Relaxed structures: P4mm BaTiO3(110) on Pm-3m SrTiO3(110)

1 cell of BaTiO3(110) on 1 of SrTiO3(110), with [001] along [001]; the film is strained by −1.9% and −3.4% in the plane and +2.0% along its normal. The learned potential PET-MAD placed the film on the substrate, for up to three pairs of terminations. DFT then relaxed up to 6 Å on each side of the interface, with the rest of the substrate held and the rest of the film rigid, and the same atoms of each slab alone.

The interface (7 Ba, 42 O, 7 Sr and 14 Ti atoms), relaxed in r2SCAN+rVV10:
70
Lattice="3.902 0 0 0 5.5182 0 0 0 51.84" pbc="T T F"
O 1.954 4.438 6.53
O 0.002 2.602 7.435
Sr 0.001 0.075 7.612
Ti 1.952 3.034 7.558
O 1.952 1.203 8.848
O 1.95 3.964 9.109
Ti 1.953 0.065 10.336
O 0 5.502 10.344
Sr 0.001 2.793 10.382
O 1.951 1.38 11.729
O 1.951 4.139 11.729
Sr 0 0 13.108
O 0 2.759 13.108
Ti 1.951 2.759 13.108
O 1.951 1.38 14.488
O 1.951 4.139 14.488
O 0 0 15.867
Ti 1.951 0 15.867
Sr 0 2.759 15.867
O 1.951 1.38 17.247
O 1.951 4.139 17.247
Sr 0 0 18.626
O 0 2.759 18.626
Ti 1.951 2.759 18.626
O 1.954 1.389 20.002
O 1.954 4.146 20.003
O 0.005 0.013 21.378
Sr 3.893 2.756 21.375
Ti 1.933 5.508 21.38
O 1.956 1.402 22.751
O 1.957 4.164 22.761
Ti 1.936 2.735 24.122
O 0.005 2.782 24.099
Sr 3.892 5.509 24.145
O 1.955 1.386 25.504
O 1.954 4.187 25.517
O 0.006 0.026 26.905
Ba 3.896 2.753 26.947
Ti 1.933 5.48 26.925
O 1.953 4.179 28.346
O 1.953 1.417 28.381
Ti 1.934 2.71 29.793
O 0.006 2.793 29.792
Ba 3.894 5.512 29.788
O 1.956 1.424 31.202
O 1.956 4.184 31.237
Ti 1.909 5.465 32.642
O 0.021 0.047 32.669
Ba 3.888 2.756 32.655
O 1.958 1.433 34.127
O 1.957 4.188 34.079
Ti 1.909 2.706 35.509
O 0.021 2.806 35.536
Ba 3.888 5.515 35.522
O 1.957 1.429 36.946
O 1.958 4.192 36.994
O 0.021 0.047 38.403
Ba 3.888 2.756 38.389
Ti 1.909 5.465 38.376
O 1.957 4.188 39.813
O 1.958 1.433 39.861
Ba 3.89 0.045 41.229
O 0.015 2.802 41.263
Ti 1.914 2.839 41.261
O 1.953 1.385 42.641
O 1.96 4.073 42.732
Ti 1.944 0.235 44.039
O 0.008 5.407 44.156
Ba 3.901 2.801 44.273
O 1.957 1.426 45.32

The strained slab of P4mm BaTiO3(110) alone (7 Ba, 21 O and 7 Ti atoms), relaxed in r2SCAN+rVV10:
35
Lattice="3.902 0 0 0 5.5182 0 0 0 33.6" pbc="T T F"
O 1.953 1.401 7.016
Ba 3.901 2.76 8.072
O 0.003 5.366 8.174
Ti 1.95 0.197 8.277
O 1.956 4.026 9.596
O 1.954 1.332 9.693
Ba 3.894 0.004 11.082
O 0.01 2.749 11.06
Ti 1.926 2.804 11.063
O 1.959 1.379 12.498
O 1.955 4.148 12.483
O 0.021 0.053 13.939
Ba 3.889 2.761 13.926
Ti 1.91 5.471 13.913
O 1.957 4.194 15.349
O 1.959 1.438 15.398
Ba 3.889 0.002 16.793
Ti 1.91 2.712 16.78
O 0.021 2.812 16.806
O 1.957 1.435 18.216
O 1.959 4.197 18.265
Ti 1.91 5.471 19.647
O 0.021 0.053 19.673
Ba 3.889 2.761 19.66
O 1.959 1.438 21.132
O 1.957 4.194 21.083
Ba 3.891 0.051 22.5
O 0.015 2.808 22.534
Ti 1.915 2.845 22.531
O 1.953 1.39 23.911
O 1.961 4.078 24.002
Ti 1.945 0.241 25.31
O 0.008 5.413 25.427
Ba 3.901 2.806 25.543
O 1.957 1.432 26.591
